Relaxed point defects in GaInAs2 (P-42c)

Each is one defect in a periodic cell, named by the atoms that it adds and removes. Nearby atoms may have rearranged, and its site needn't be the most stable one. Unless it was free, the lattice is the bulk crystal's, which may come from another functional.

One As vacancy (As31Ga16In16, charge -3), loosely relaxed in r2SCAN+rVV10:
63
Lattice="-11.7505 0 0 0 -11.7505 0 -5.8752 -5.8752 11.673" pbc="T T T"
Ga -5.942 -5.929 0.072
In -9.758 -9.871 0.791
As -7.569 -7.353 1.317
As -4.402 -10.402 1.449
As -4.371 -4.519 1.438
As -1.383 -1.22 1.359
As -1.508 -7.18 1.473
As -10.247 -4.543 1.454
As -7.33 -1.352 1.462
Ga -8.76 -11.498 2.714
In -11.507 -8.741 2.716
In -5.923 -8.723 2.846
Ga -2.863 -11.697 2.873
Ga -8.724 -5.884 2.899
Ga -2.932 -5.836 2.912
In -11.714 -2.869 2.859
In -5.834 -2.919 2.896
As -4.328 -13.054 4.344
As -10.211 -12.95 4.26
As -13.115 -10.319 4.273
As -7.277 -10.397 4.379
As -4.384 -7.185 4.371
As -10.248 -7.121 4.406
As -13.207 -4.486 4.35
As -7.331 -4.498 4.397
In -14.674 -14.672 5.841
In -8.849 -14.607 5.785
Ga -11.743 -11.733 5.789
Ga -5.823 -11.732 5.821
In -14.642 -8.817 5.797
In -8.79 -8.797 5.777
Ga -11.738 -5.815 5.845
Ga -5.853 -5.851 5.856
As -13.077 -13.214 7.311
As -7.18 -13.221 7.275
As -10.402 -10.251 7.268
As -4.458 -10.332 7.301
As -7.199 -7.37 7.284
As -13.073 -7.332 7.286
As -4.526 -4.366 7.318
As -10.479 -4.29 7.318
In -8.828 -11.767 8.738
Ga -5.857 -8.886 8.691
Ga -11.752 -8.825 8.745
In -8.859 -5.859 8.67
Ga -5.846 -14.627 8.816
In -14.648 -5.852 8.798
Ga -11.879 -14.702 8.892
In -14.728 -11.872 8.893
As -7.274 -16.142 10.118
As -16.296 -7.428 10.12
As -10.438 -13.232 10.241
As -13.072 -10.289 10.222
As -7.186 -10.308 10.2
As -10.415 -7.345 10.188
As -13.325 -16.052 10.46
As -16.151 -13.489 10.469
Ga -17.443 -17.474 11.5
In -8.756 -8.773 11.647
Ga -11.796 -5.86 11.632
In -8.792 -14.691 11.67
Ga -17.576 -11.832 11.651
In -14.679 -8.8 11.655

One As vacancy (As31Ga16In16, charge +1), relaxed in r2SCAN+rVV10:
63
Lattice="-11.7505 0 0 0 -11.7505 0 -5.8752 -5.8752 11.673" pbc="T T T"
In -2.966 -8.762 0.013
In -8.845 -2.96 0.018
In -9.21 -8.958 0.387
As -7.43 -7.241 1.435
As -10.255 -4.592 1.443
As -7.343 -1.345 1.44
As -4.385 -10.403 1.453
As -1.435 -7.239 1.456
As -4.396 -4.567 1.46
As -1.495 -1.343 1.463
In -11.406 -8.909 2.573
Ga -2.908 -11.694 2.923
In -5.858 -8.764 2.871
Ga -8.766 -5.87 2.947
Ga -2.899 -5.893 2.913
In -11.713 -2.977 2.861
In -5.831 -2.941 2.946
Ga -8.478 -12.004 3.247
As -13.06 -10.347 4.217
As -10.275 -7.216 4.32
As -10.298 -13.088 4.388
As -4.358 -13.042 4.38
As -4.38 -7.197 4.368
As -13.227 -4.517 4.356
As -7.357 -4.509 4.41
As -7.266 -10.34 4.467
In -14.594 -8.806 5.732
In -14.678 -14.677 5.821
Ga -11.762 -11.699 5.843
In -8.85 -8.768 5.839
Ga -11.767 -5.889 5.795
Ga -5.859 -5.863 5.832
In -8.841 -14.7 5.896
Ga -5.804 -11.738 5.894
As -13.093 -13.217 7.288
As -7.203 -13.219 7.294
As -10.42 -10.242 7.303
As -4.438 -10.235 7.286
As -13.081 -7.349 7.282
As -7.206 -7.344 7.28
As -10.526 -4.378 7.324
As -4.534 -4.372 7.276
Ga -5.846 -14.659 8.737
In -8.819 -11.741 8.737
Ga -5.865 -8.813 8.714
In -8.868 -5.881 8.686
In -14.66 -5.826 8.727
In -14.671 -11.766 8.794
Ga -11.759 -8.796 8.759
Ga -11.872 -14.669 8.857
As -7.29 -16.078 10.142
As -10.44 -13.21 10.207
As -7.205 -10.255 10.185
As -13.087 -10.242 10.229
As -16.258 -7.349 10.18
As -10.44 -7.327 10.219
As -16.269 -13.275 10.252
As -13.277 -16.08 10.391
Ga -6.175 -6.062 11.374
Ga -5.896 -11.771 11.628
In -8.843 -8.833 11.636
Ga -11.765 -17.569 11.663
Ga -11.788 -11.762 11.67

One As vacancy (As31Ga16In16, charge -1), relaxed in r2SCAN+rVV10:
63
Lattice="-11.7505 0 0 0 -11.7505 0 -5.8752 -5.8752 11.673" pbc="T T T"
Ga -5.953 -5.93 0.001
In -8.81 -2.906 0.019
In -9.116 -9.415 0.693
As -1.503 -7.186 1.436
As -4.401 -10.408 1.451
As -7.462 -7.319 1.452
As -4.419 -4.566 1.453
As -10.25 -4.549 1.451
As -7.298 -1.356 1.464
As -1.502 -1.322 1.466
In -11.635 -9.034 2.458
Ga -8.667 -11.431 2.661
Ga -2.958 -11.738 2.934
In -5.848 -8.769 2.94
Ga -8.811 -5.911 2.929
Ga -2.919 -5.85 2.911
In -5.874 -2.958 2.942
In -11.681 -2.891 2.899
As -10.176 -12.905 4.208
As -10.335 -7.325 4.236
As -13.151 -10.383 4.262
As -13.205 -4.501 4.348
As -4.4 -13.072 4.407
As -7.259 -10.398 4.432
As -4.355 -7.173 4.396
As -7.39 -4.542 4.409
In -14.675 -14.683 5.83
In -8.848 -14.581 5.778
Ga -11.719 -11.747 5.767
In -14.62 -8.819 5.792
In -8.805 -8.794 5.774
Ga -11.753 -5.922 5.765
Ga -5.828 -11.709 5.916
Ga -5.864 -5.851 5.852
As -10.483 -4.354 7.235
As -13.078 -13.212 7.274
As -7.186 -13.229 7.315
As -10.407 -10.251 7.261
As -13.073 -7.352 7.299
As -7.202 -7.354 7.281
As -4.536 -4.364 7.307
As -4.447 -10.238 7.364
In -8.815 -11.734 8.731
Ga -11.738 -8.831 8.748
In -8.851 -5.852 8.658
Ga -11.859 -14.703 8.804
Ga -5.821 -14.634 8.815
Ga -5.86 -8.76 8.791
In -14.677 -5.851 8.766
In -14.694 -11.835 8.852
As -7.306 -16.072 10.143
As -10.459 -13.219 10.183
As -13.095 -10.256 10.229
As -7.167 -10.286 10.206
As -10.385 -7.352 10.178
As -16.311 -7.245 10.301
As -13.22 -16.12 10.365
As -16.144 -13.439 10.424
Ga -17.575 -11.818 11.644
In -8.812 -8.848 11.64
Ga -11.744 -5.899 11.646
Ga -6.038 -17.486 11.662
In -8.865 -14.637 11.672

One As vacancy (As31Ga16In16, charge -2, atomic moments summing to 0.6 μB), loosely relaxed in r2SCAN+rVV10:
63
Lattice="-11.7505 0 0 0 -11.7505 0 -5.8752 -5.8752 11.673" pbc="T T T"
Ga -5.958 -5.946 0.045
In -9.576 -9.775 0.728
As -4.4 -10.402 1.447
As -7.552 -7.379 1.359
As -1.501 -7.184 1.442
As -4.392 -4.541 1.441
As -1.396 -1.23 1.373
As -10.249 -4.543 1.453
As -7.333 -1.345 1.476
Ga -8.738 -11.466 2.735
In -11.58 -8.801 2.707
Ga -2.89 -11.719 2.877
In -5.9 -8.742 2.876
Ga -8.747 -5.894 2.894
Ga -2.925 -5.843 2.91
In -11.704 -2.867 2.864
In -5.847 -2.929 2.915
As -10.199 -12.944 4.254
As -13.13 -10.357 4.276
As -13.202 -4.49 4.341
As -4.343 -13.059 4.361
As -7.258 -10.397 4.409
As -10.25 -7.184 4.365
As -4.378 -7.179 4.371
As -7.352 -4.517 4.395
In -14.671 -14.679 5.832
In -8.853 -14.611 5.791
Ga -11.727 -11.744 5.791
In -14.642 -8.813 5.788
In -8.779 -8.805 5.794
Ga -11.75 -5.85 5.819
Ga -5.857 -5.85 5.85
Ga -5.814 -11.726 5.856
As -13.083 -13.211 7.299
As -7.185 -13.221 7.276
As -10.401 -10.251 7.269
As -4.452 -10.292 7.324
As -7.197 -7.358 7.29
As -13.069 -7.349 7.281
As -4.528 -4.365 7.304
As -10.489 -4.321 7.299
In -8.821 -11.758 8.734
Ga -11.743 -8.828 8.749
Ga -5.856 -8.835 8.732
In -8.859 -5.86 8.676
Ga -5.845 -14.625 8.796
In -14.659 -5.861 8.765
Ga -11.888 -14.695 8.867
In -14.716 -11.849 8.878
As -7.279 -16.116 10.118
As -10.447 -13.23 10.218
As -13.076 -10.276 10.227
As -7.183 -10.297 10.199
As -16.292 -7.357 10.182
As -10.409 -7.348 10.193
As -13.306 -16.096 10.43
As -16.161 -13.467 10.429
Ga -17.512 -17.415 11.564
Ga -17.567 -11.819 11.635
In -8.817 -14.683 11.658
In -14.679 -8.792 11.669
In -8.771 -8.794 11.651
Ga -11.783 -5.877 11.651

One Ga vacancy (As32Ga15In16, charge -3), loosely relaxed in r2SCAN+rVV10:
63
Lattice="-11.7505 0 0 0 -11.7505 0 -5.8752 -5.8752 11.673" pbc="T T T"
Ga -11.739 -5.863 0.019
Ga -5.879 -5.893 0.013
Ga -5.929 -0.072 0.048
Ga -11.666 -11.684 0.084
In -8.9 -8.912 0.084
In -8.722 -2.856 0.057
As -1.483 -1.339 1.45
As -4.396 -10.411 1.451
As -7.37 -7.24 1.458
As -1.468 -7.227 1.474
As -10.254 -4.503 1.46
As -4.405 -4.525 1.467
As -7.542 -1.1 1.579
As -10.049 -10.668 1.652
In -11.651 -8.919 2.821
In -5.97 -2.831 2.806
Ga -2.937 -11.748 2.916
Ga -8.81 -5.872 2.918
Ga -2.94 -5.877 2.917
In -5.934 -8.882 2.993
In -11.703 -2.872 2.993
As -10.188 -12.884 4.225
As -7.481 -10.594 4.22
As -4.416 -13.074 4.369
As -13.225 -10.411 4.377
As -10.257 -7.242 4.37
As -4.408 -7.201 4.379
As -13.225 -4.55 4.38
As -7.369 -4.494 4.367
In -8.916 -14.588 5.734
In -8.716 -8.894 5.748
Ga -11.728 -11.837 5.794
Ga -5.921 -11.65 5.784
In -14.677 -8.805 5.819
Ga -11.732 -5.898 5.831
Ga -5.893 -5.845 5.83
In -2.953 -2.93 5.808
As -13.109 -13.244 7.31
As -7.215 -13.232 7.251
As -10.415 -10.264 7.254
As -4.526 -10.251 7.305
As -13.083 -7.363 7.306
As -7.214 -7.366 7.282
As -10.407 -4.374 7.275
As -4.544 -4.376 7.3
In -8.812 -11.748 8.713
Ga -11.728 -8.841 8.749
In -8.809 -5.867 8.735
Ga -11.767 -14.707 8.759
Ga -5.903 -14.665 8.752
In -14.696 -11.752 8.772
Ga -5.858 -8.793 8.763
In -14.689 -5.868 8.769
As -7.196 -16.156 10.223
As -13.085 -16.137 10.237
As -16.29 -13.248 10.238
As -10.412 -13.231 10.204
As -13.084 -10.271 10.231
As -7.209 -10.272 10.207
As -16.288 -7.356 10.236
As -10.414 -7.354 10.201
In -8.811 -14.692 11.668
In -8.812 -8.811 11.663

One Ga vacancy (As32Ga15In16, charge -2, atomic moments summing to 0.6 μB), relaxed in r2SCAN+rVV10:
63
Lattice="-11.7505 0 0 0 -11.7505 0 -5.8752 -5.8752 11.673" pbc="T T T"
Ga -11.735 -5.859 0.02
Ga -5.885 -5.892 0.01
In -2.937 -2.934 0
Ga -5.92 -0.089 0.047
Ga -11.68 -11.666 0.067
In -8.905 -8.923 0.08
In -8.728 -2.832 0.071
As -4.388 -10.426 1.444
As -7.392 -7.236 1.452
As -1.464 -7.219 1.472
As -10.237 -4.493 1.468
As -4.403 -4.536 1.463
As -1.48 -1.316 1.452
As -10.08 -10.653 1.638
As -7.511 -1.096 1.599
In -11.661 -8.923 2.799
In -5.961 -2.839 2.783
Ga -2.932 -11.745 2.931
In -5.933 -8.884 2.921
Ga -8.808 -5.871 2.932
Ga -2.938 -5.88 2.907
In -11.694 -2.856 2.953
As -10.176 -12.89 4.268
As -7.435 -10.555 4.306
As -4.416 -13.097 4.352
As -13.21 -10.406 4.375
As -10.279 -7.245 4.351
As -4.419 -7.216 4.365
As -13.212 -4.534 4.372
As -7.362 -4.477 4.355
In -8.893 -14.596 5.748
Ga -11.735 -11.826 5.806
Ga -5.889 -11.721 5.812
In -8.786 -8.878 5.768
In -2.93 -8.814 5.81
Ga -11.733 -5.897 5.824
Ga -5.901 -5.848 5.81
In -2.951 -2.934 5.806
As -13.111 -13.249 7.314
As -7.211 -13.25 7.273
As -10.438 -10.264 7.271
As -4.533 -10.255 7.299
As -13.084 -7.364 7.297
As -7.204 -7.378 7.265
As -10.415 -4.37 7.269
As -4.549 -4.383 7.291
In -8.813 -11.747 8.718
In -8.809 -5.873 8.717
Ga -11.771 -14.71 8.763
Ga -5.892 -14.678 8.76
In -14.695 -11.757 8.779
Ga -11.738 -8.828 8.763
Ga -5.859 -8.8 8.765
In -14.685 -5.866 8.769
As -7.208 -16.153 10.211
As -16.29 -13.248 10.246
As -10.417 -13.231 10.205
As -13.095 -10.253 10.244
As -7.208 -10.268 10.215
As -16.289 -7.347 10.24
As -10.4 -7.349 10.196
As -13.08 -16.145 10.252
In -8.807 -14.687 11.667

One In vacancy (As32Ga16In15, charge -3), loosely relaxed in r2SCAN+rVV10:
63
Lattice="-11.7505 0 0 0 -11.7505 0 -5.8752 -5.8752 11.673" pbc="T T T"
Ga -11.69 -11.692 0.07
Ga -5.943 -5.928 0.075
As -10.065 -10.241 1.199
As -7.589 -7.349 1.209
As -4.423 -10.401 1.446
As -7.373 -1.311 1.444
As -1.465 -7.218 1.453
As -10.255 -4.548 1.457
As -4.385 -4.544 1.46
As -1.495 -1.32 1.462
Ga -8.908 -11.677 2.824
In -11.648 -8.894 2.794
In -5.995 -8.724 2.782
Ga -8.719 -5.925 2.842
Ga -2.954 -11.721 2.918
Ga -2.924 -5.891 2.917
In -11.749 -2.945 2.899
In -5.885 -2.919 2.896
As -7.368 -10.412 4.328
As -10.263 -7.204 4.332
As -4.426 -7.225 4.348
As -10.272 -13.071 4.367
As -4.398 -13.074 4.385
As -13.206 -10.391 4.359
As -13.232 -4.542 4.389
As -7.352 -4.539 4.38
In -8.81 -14.675 5.841
Ga -11.771 -11.765 5.845
Ga -5.899 -11.726 5.833
In -8.813 -8.809 5.792
In -2.944 -8.808 5.827
Ga -11.73 -5.896 5.835
Ga -5.852 -5.858 5.846
In -14.69 -14.683 5.856
As -13.086 -13.239 7.329
As -7.181 -13.244 7.322
As -10.412 -10.257 7.284
As -4.516 -10.296 7.318
As -7.208 -7.37 7.285
As -13.111 -7.336 7.315
As -10.433 -4.375 7.307
As -4.537 -4.383 7.327
In -8.811 -5.871 8.744
In -8.813 -11.751 8.759
Ga -11.765 -8.817 8.751
Ga -5.86 -8.815 8.76
Ga -11.832 -14.762 8.851
Ga -5.778 -14.62 8.87
In -14.762 -11.867 8.872
In -14.612 -5.767 8.858
As -7.202 -16.152 10.211
As -10.433 -13.224 10.216
As -13.085 -10.289 10.207
As -7.176 -10.293 10.232
As -16.292 -7.332 10.207
As -10.444 -7.337 10.211
As -13.318 -15.883 10.451
As -16.033 -13.511 10.49
Ga -11.849 -17.525 11.586
Ga -17.516 -11.861 11.61
In -8.815 -14.687 11.661
In -14.689 -8.811 11.654
In -8.814 -8.809 11.653

One interstitial As atom (As33Ga16In16, charge +1), relaxed in r2SCAN+rVV10:
65
Lattice="-11.7505 0 0 0 -11.7505 0 -5.8752 -5.8752 11.673" pbc="T T T"
Ga -5.862 -11.719 0.031
In -8.844 -8.813 0.024
In -2.938 -8.785 0.046
Ga -11.731 -5.843 0.012
Ga -5.84 -5.841 0.018
In -8.915 -2.795 0.023
As -11.054 -12.313 1.174
As -7.351 -7.185 1.448
As -4.338 -4.483 1.445
As -4.382 -10.38 1.484
As -1.498 -7.155 1.459
As -10.28 -4.492 1.477
As -7.375 -1.26 1.486
As -1.543 -1.395 1.784
As -10.122 -10.189 1.885
In -5.875 -8.77 2.926
Ga -8.785 -5.834 2.894
Ga -2.952 -5.843 2.938
In -5.89 -2.932 2.867
Ga -2.993 -11.646 3.04
Ga -8.649 -11.699 3.139
In -11.876 -8.669 3.072
In -11.75 -3.064 3.128
As -10.25 -13.058 4.44
As -4.408 -13.104 4.352
As -4.39 -7.185 4.391
As -10.23 -7.138 4.382
As -7.352 -4.51 4.373
As -13.245 -10.381 4.477
As -7.221 -10.356 4.513
As -13.275 -4.628 4.503
In -14.673 -14.63 5.831
In -8.836 -8.793 5.822
Ga -5.871 -5.845 5.821
In -8.795 -14.674 5.858
Ga -5.796 -11.789 5.857
Ga -11.726 -11.731 5.903
In -14.7 -8.76 5.889
Ga -11.693 -5.881 5.873
As -13.085 -13.209 7.334
As -7.225 -13.171 7.275
As -4.466 -10.359 7.268
As -10.407 -10.225 7.333
As -12.974 -7.388 7.284
As -7.224 -7.344 7.254
As -10.457 -4.32 7.289
As -4.546 -4.327 7.258
Ga -5.923 -8.953 8.557
In -8.899 -5.889 8.639
In -14.537 -5.768 8.551
Ga -5.865 -14.593 8.675
Ga -11.764 -14.654 8.804
In -14.637 -11.733 8.843
In -8.812 -11.719 8.772
Ga -11.738 -8.826 8.842
As -16.103 -7.52 9.713
As -7.354 -16.004 9.998
As -13.098 -16.131 10.247
As -16.304 -13.227 10.238
As -10.402 -13.209 10.233
As -7.182 -10.236 10.214
As -10.399 -7.318 10.248
As -13.102 -10.208 10.319
Ga -5.813 -5.895 10.677
In -8.733 -8.73 11.668

One interstitial As atom (As33Ga16In16, charge +3), relaxed in r2SCAN+rVV10:
65
Lattice="-11.7505 0 0 0 -11.7505 0 -5.8752 -5.8752 11.673" pbc="T T T"
Ga -5.875 -5.874 0.01
Ga -5.876 -0.008 0.009
As -10.224 -10.391 1.423
As -4.411 -10.392 1.429
As -1.532 -7.165 1.414
As -10.22 -4.578 1.414
As -7.348 -1.359 1.43
As -1.511 -1.363 1.424
As -7.351 -7.201 1.475
As -4.403 -4.548 1.477
As -11.748 -11.744 2.921
Ga -8.666 -11.75 2.931
Ga -3.083 -11.749 2.928
In -5.878 -8.82 2.908
In -11.747 -8.616 2.905
Ga -8.802 -5.876 2.919
Ga -2.945 -5.872 2.925
In -11.758 -3.133 2.907
In -5.875 -2.931 2.904
As -4.412 -7.199 4.349
As -7.329 -4.56 4.342
As -10.248 -13.106 4.433
As -4.424 -13.108 4.407
As -13.25 -10.399 4.44
As -7.327 -10.39 4.413
As -10.229 -7.167 4.418
As -13.272 -4.582 4.427
In -2.944 -14.683 5.844
Ga -5.879 -11.757 5.843
In -8.809 -8.813 5.845
Ga -5.875 -5.878 5.837
In -3.035 -8.686 5.947
Ga -11.746 -5.875 5.853
In -8.714 -3.071 5.925
Ga -11.751 -11.756 6.035
As -7.219 -13.222 7.297
As -4.549 -10.293 7.3
As -10.385 -10.233 7.349
As -13.043 -7.359 7.316
As -7.209 -7.357 7.278
As -10.445 -4.383 7.312
As -4.551 -4.385 7.275
As -13.119 -13.271 7.356
Ga -5.876 -14.7 8.731
Ga -5.882 -8.808 8.719
In -14.69 -5.86 8.705
In -8.813 -5.887 8.725
Ga -11.747 -14.686 8.801
In -8.815 -11.768 8.774
In -14.686 -11.731 8.774
Ga -11.752 -8.823 8.797
As -13.087 -16.185 10.208
As -7.244 -16.116 10.172
As -16.323 -13.225 10.193
As -10.427 -13.224 10.232
As -13.078 -10.273 10.233
As -7.168 -10.277 10.188
As -16.263 -7.38 10.152
As -10.419 -7.334 10.216
In -14.589 -14.563 11.55
Ga -5.867 -5.873 11.496
In -8.904 -8.943 11.551
In -14.689 -8.808 11.642
In -8.823 -14.685 11.652
Ga -17.62 -11.753 11.664

One interstitial As atom (As33Ga16In16, charge -1), loosely relaxed in r2SCAN+rVV10:
65
Lattice="-11.7505 0 0 0 -11.7505 0 -5.8752 -5.8752 11.673" pbc="T T T"
Ga -11.732 -11.721 0.006
Ga -5.858 -5.851 0.006
Ga -11.777 -5.917 0.059
As -7.79 -0.501 0.457
As -4.312 -10.366 1.433
As -7.369 -7.17 1.443
As -10.27 -4.519 1.378
As -4.358 -4.5 1.437
As -10.249 -10.386 1.492
As -1.551 -7.198 1.456
As -1.466 -1.301 1.464
As -8.038 -2.104 2.362
Ga -2.88 -11.686 2.924
In -11.769 -8.769 2.885
In -5.863 -8.79 2.854
Ga -8.797 -5.792 2.911
Ga -2.94 -5.846 2.934
In -11.694 -2.899 2.905
In -5.742 -2.968 3.026
Ga -8.918 -11.736 3.114
As -10.296 -7.134 4.332
As -4.339 -13.004 4.388
As -7.321 -10.39 4.358
As -13.245 -10.328 4.402
As -4.399 -7.191 4.366
As -13.211 -4.506 4.358
As -7.289 -4.597 4.456
As -10.46 -12.996 4.552
In -8.856 -8.786 5.733
In -8.8 -2.895 5.749
In -2.938 -2.933 5.814
Ga -5.861 -11.717 5.855
In -2.955 -8.759 5.858
Ga -5.858 -5.933 5.899
Ga -11.746 -5.833 5.85
Ga -11.905 -11.676 5.951
As -7.25 -7.41 7.246
As -13.21 -13.169 7.331
As -7.203 -13.22 7.269
As -10.42 -10.216 7.266
As -4.548 -10.225 7.32
As -13.083 -7.316 7.314
As -4.514 -4.399 7.294
As -10.391 -4.323 7.257
Ga -11.718 -14.546 8.645
Ga -5.847 -14.668 8.726
In -8.8 -11.701 8.707
Ga -11.707 -8.761 8.736
Ga -5.956 -8.812 8.743
In -8.744 -5.818 8.665
In -14.756 -11.72 8.837
In -14.64 -5.825 8.831
As -12.95 -16 10.104
As -16.382 -7.338 10.139
As -10.269 -7.348 10.114
As -7.178 -16.114 10.19
As -10.402 -13.165 10.175
As -13.027 -10.254 10.182
As -7.191 -10.302 10.222
As -16.316 -13.253 10.263
In -14.675 -8.778 11.506
Ga -11.498 -5.792 11.507
In -14.625 -14.718 11.646
In -8.801 -14.65 11.601
In -8.749 -8.795 11.649

One interstitial As atom (As33Ga16In16, charge -3), loosely relaxed in r2SCAN+rVV10:
65
Lattice="-11.7505 0 0 0 -11.7505 0 -5.8752 -5.8752 11.673" pbc="T T T"
In -2.975 -8.778 0.036
Ga -11.753 -5.875 0.028
Ga -5.787 -5.677 0.033
In -8.859 -2.853 0.005
Ga -5.853 -0.007 0.003
In -8.898 -8.993 0.163
As -10.583 -10.859 1.077
As -7.293 -7.023 1.274
As -1.618 -1.385 1.419
As -4.447 -10.373 1.498
As -1.435 -7.252 1.509
As -10.268 -4.507 1.467
As -4.314 -4.478 1.519
As -7.384 -1.266 1.484
As -8.817 -9.143 2.837
In -11.554 -8.987 2.767
Ga -2.949 -11.726 2.917
Ga -8.803 -11.559 2.937
Ga -8.811 -5.927 2.912
In -11.758 -2.861 2.885
In -5.876 -2.891 2.931
In -6.077 -8.844 2.975
Ga -2.904 -5.891 2.956
As -13.181 -10.405 4.342
As -4.307 -13.125 4.4
As -10.257 -13.006 4.361
As -4.432 -7.217 4.36
As -13.243 -4.476 4.38
As -7.354 -4.532 4.377
As -10.394 -7.062 4.47
As -7.062 -10.698 4.718
In -8.758 -8.867 5.648
In -8.776 -14.616 5.806
In -14.655 -8.797 5.789
Ga -5.856 -5.854 5.85
In -14.653 -14.688 5.891
Ga -11.756 -11.743 5.867
Ga -11.767 -5.707 5.888
Ga -5.598 -11.912 6.076
As -10.403 -10.214 7.245
As -7.211 -7.398 7.216
As -13.106 -7.279 7.262
As -4.544 -4.367 7.338
As -10.447 -4.231 7.307
As -7.138 -13.296 7.375
As -13.083 -13.21 7.366
As -4.34 -10.328 7.382
Ga -5.855 -8.908 8.635
In -8.883 -5.89 8.573
In -8.805 -11.746 8.687
Ga -11.77 -8.758 8.683
In -14.705 -5.875 8.785
Ga -5.883 -14.74 8.868
Ga -11.735 -14.619 8.863
In -14.601 -11.774 8.958
As -7.413 -16.154 10.111
As -16.371 -7.435 10.089
As -7.195 -10.293 10.173
As -13.032 -10.136 10.244
As -10.413 -7.339 10.156
As -13.091 -16.133 10.257
As -16.273 -13.295 10.322
As -10.4 -13.122 10.257
Ga -6.212 -6.072 11.38
In -8.843 -8.852 11.6

One interstitial Ga atom (As32Ga17In16, charge +3), relaxed in r2SCAN+rVV10:
65
Lattice="-11.7505 0 0 0 -11.7505 0 -5.8752 -5.8752 11.673" pbc="T T T"
Ga -5.871 -11.752 0.024
Ga -5.874 -5.879 0.017
Ga 0.001 -5.878 -0.001
As -10.257 -10.426 1.439
As -4.397 -10.386 1.436
As -1.53 -7.179 1.416
As -10.217 -4.576 1.42
As -7.343 -1.365 1.44
As -1.496 -1.335 1.436
As -7.359 -7.204 1.478
As -4.395 -4.55 1.48
Ga -8.681 -11.757 2.925
Ga -11.762 -11.748 2.913
Ga -3.059 -11.741 2.931
In -5.879 -8.819 2.907
In -11.746 -8.644 2.902
Ga -8.806 -5.879 2.933
Ga -2.934 -5.871 2.925
In -11.755 -3.11 2.893
In -5.87 -2.938 2.917
As -4.414 -7.191 4.347
As -10.273 -13.078 4.394
As -4.411 -13.103 4.403
As -13.229 -10.405 4.41
As -7.333 -10.396 4.402
As -10.236 -7.184 4.418
As -13.261 -4.568 4.418
As -7.344 -4.548 4.366
In -2.942 -14.685 5.844
Ga -5.874 -11.753 5.837
In -8.801 -8.815 5.844
Ga -11.752 -5.881 5.85
Ga -5.874 -5.875 5.845
In -3.023 -8.7 5.913
In -8.756 -3.042 5.913
Ga -11.748 -11.746 6.009
As -13.11 -13.267 7.339
As -7.22 -13.218 7.287
As -4.537 -10.284 7.292
As -10.386 -10.231 7.339
As -13.057 -7.371 7.311
As -7.202 -7.362 7.284
As -10.456 -4.39 7.315
As -4.543 -4.388 7.282
Ga -5.881 -14.699 8.723
Ga -5.873 -8.812 8.727
In -14.687 -5.865 8.722
In -8.809 -5.885 8.722
Ga -11.757 -14.686 8.802
In -8.814 -11.76 8.77
In -14.684 -11.736 8.768
Ga -11.75 -8.818 8.796
As -13.092 -16.174 10.231
As -7.234 -16.122 10.176
As -16.333 -13.227 10.189
As -10.427 -13.222 10.226
As -13.071 -10.28 10.229
As -7.176 -10.273 10.2
As -16.258 -7.389 10.17
As -10.415 -7.323 10.218
Ga -5.868 -5.884 11.51
In -8.821 -14.686 11.64
In -14.624 -14.576 11.571
In -8.892 -8.922 11.569
In -14.674 -8.818 11.647

One interstitial Ga atom (As32Ga17In16, charge +2, atomic moments summing to 0.6 μB), relaxed in r2SCAN+rVV10:
65
Lattice="-11.7505 0 0 0 -11.7505 0 -5.8752 -5.8752 11.673" pbc="T T T"
Ga -5.875 -5.878 0.013
Ga -5.873 -0.004 0.004
As -10.237 -10.392 1.433
As -4.405 -10.395 1.435
As -1.526 -7.174 1.421
As -10.228 -4.574 1.421
As -7.348 -1.351 1.435
As -1.51 -1.363 1.435
As -7.356 -7.204 1.469
As -4.4 -4.548 1.472
Ga -8.703 -11.755 2.928
Ga -11.759 -11.743 2.915
Ga -3.043 -11.741 2.928
In -5.877 -8.815 2.908
In -11.75 -8.655 2.905
Ga -8.801 -5.876 2.922
Ga -2.946 -5.875 2.925
In -11.752 -3.096 2.908
In -5.873 -2.934 2.907
As -10.252 -13.108 4.413
As -4.415 -13.099 4.398
As -13.251 -10.382 4.423
As -7.333 -10.399 4.401
As -10.238 -7.176 4.411
As -4.409 -7.201 4.36
As -13.263 -4.576 4.416
As -7.339 -4.549 4.356
In -2.941 -14.683 5.839
Ga -5.877 -11.754 5.845
In -8.807 -8.815 5.839
Ga -5.874 -5.876 5.838
In -3.007 -8.726 5.913
Ga -11.75 -5.878 5.856
In -8.753 -3.024 5.892
Ga -11.749 -11.751 5.981
As -13.11 -13.261 7.337
As -7.213 -13.231 7.295
As -4.549 -10.281 7.301
As -10.393 -10.237 7.333
As -13.06 -7.363 7.314
As -7.206 -7.361 7.284
As -10.437 -4.386 7.307
As -4.547 -4.385 7.282
Ga -5.873 -14.696 8.74
Ga -5.881 -8.812 8.735
In -14.688 -5.862 8.721
In -8.814 -5.887 8.729
Ga -11.748 -14.689 8.787
In -8.811 -11.763 8.761
In -14.688 -11.737 8.767
Ga -11.751 -8.818 8.79
As -13.085 -16.168 10.211
As -7.232 -16.128 10.182
As -16.313 -13.229 10.199
As -10.424 -13.225 10.223
As -13.077 -10.276 10.228
As -7.185 -10.277 10.196
As -16.268 -7.376 10.173
As -10.416 -7.341 10.216
Ga -5.871 -5.879 11.545
In -8.82 -14.688 11.649
In -14.621 -14.606 11.591
In -8.873 -8.905 11.593
Ga -5.872 -11.755 11.663
In -14.683 -8.812 11.651
